Relaxed point defects in SeSr2As2AlLi (P2/m)

Each is one defect in a periodic cell, named by the atoms that it adds and removes. Nearby atoms may have rearranged, and its site needn't be the most stable one. Unless it was free, the lattice is the bulk crystal's, which may come from another functional.

One Se vacancy (Al12As24Li12Se11Sr24), relaxed in r2SCAN:
83
Lattice="-5.0193 0 -10.9158 -10.0386 -12.7782 -21.8317 -5.0589 0 21.8455" pbc="T T T"
Li -13.813 -10.65 -26.411
Se -13.802 -10.654 -21.832
Se -10.039 -8.538 -21.832
Sr -11.307 -10.666 -19.992
As -8.852 -10.647 -18.075
As -8.853 -6.389 -18.069
As -12.465 -8.528 -17.978
Li -13.82 -10.651 -17.251
Al -10.062 -8.519 -17.257
Li -16.336 -10.651 -15.483
Al -12.546 -8.52 -15.49
Li -8.789 -6.389 -15.492
As -10.14 -8.52 -14.774
As -13.754 -10.648 -14.676
Sr -11.294 -10.649 -12.757
Sr -7.531 -8.518 -12.773
Sr -11.297 -6.389 -12.758
Sr -7.531 -4.261 -12.773
Se -16.354 -10.654 -10.901
Se -12.568 -8.522 -10.909
Se -8.794 -6.389 -10.915
Se -5.019 -4.24 -10.916
Sr -13.842 -10.649 -9.061
Sr -10.059 -8.52 -9.055
Sr -6.295 -6.389 -9.073
Sr -10.059 -4.258 -9.055
Sr -6.287 -2.112 -9.076
As -3.833 -2.131 -7.159
As -11.382 -10.648 -7.142
As -11.382 -6.389 -7.139
As -7.446 -4.25 -7.063
As -14.996 -8.52 -7.044
Al -5.047 0 -6.354
Li -16.343 -10.65 -6.323
Al -12.59 -8.52 -6.328
Li -8.794 -6.389 -6.339
Al -5.043 -4.26 -6.341
Al -15.074 -8.519 -4.561
Li -11.322 -6.389 -4.563
Al -7.526 -4.258 -4.574
Li -3.774 -2.128 -4.579
As -5.121 -4.258 -3.858
As -5.117 0 -3.862
As -12.671 -8.528 -3.839
As -8.735 -6.389 -3.763
As -8.734 -2.131 -3.76
As -16.284 -10.647 -3.743
Sr -2.522 0 -1.871
Sr -13.829 -10.666 -1.826
Sr -10.058 -8.52 -1.847
Sr -13.822 -6.389 -1.829
Sr -10.058 -4.258 -1.847
Sr -6.275 -2.129 -1.841
Se -11.322 -6.389 0.013
Se -7.549 -4.257 0.007
Se -3.763 -2.125 -0.001
Sr -12.585 -8.518 1.871
Sr -8.82 -6.389 1.856
Sr -12.585 -4.261 1.871
Sr -8.823 -2.129 1.855
Sr -5.039 0 1.86
As -6.363 -2.131 3.774
As -9.977 -4.258 3.872
As -2.433 0 3.858
Li -11.328 -6.389 4.59
Al -7.571 -4.258 4.588
Li -3.781 -2.128 4.581
Al -7.569 0 4.588
Li -6.297 -2.128 6.349
Al -2.509 0 6.342
Al -10.055 -4.26 6.355
As -7.652 -4.25 7.076
As -7.645 0 7.072
As -11.263 -6.389 7.167
As -11.265 -2.131 7.173
Sr -8.81 -2.112 9.09
Sr -5.039 0 9.069
Se -6.315 -2.125 10.93
Se -2.529 0 10.923
Sr -7.557 0 12.801
As -4.961 0 14.792
Li -6.304 -2.128 15.509
Al -5.032 0 17.284
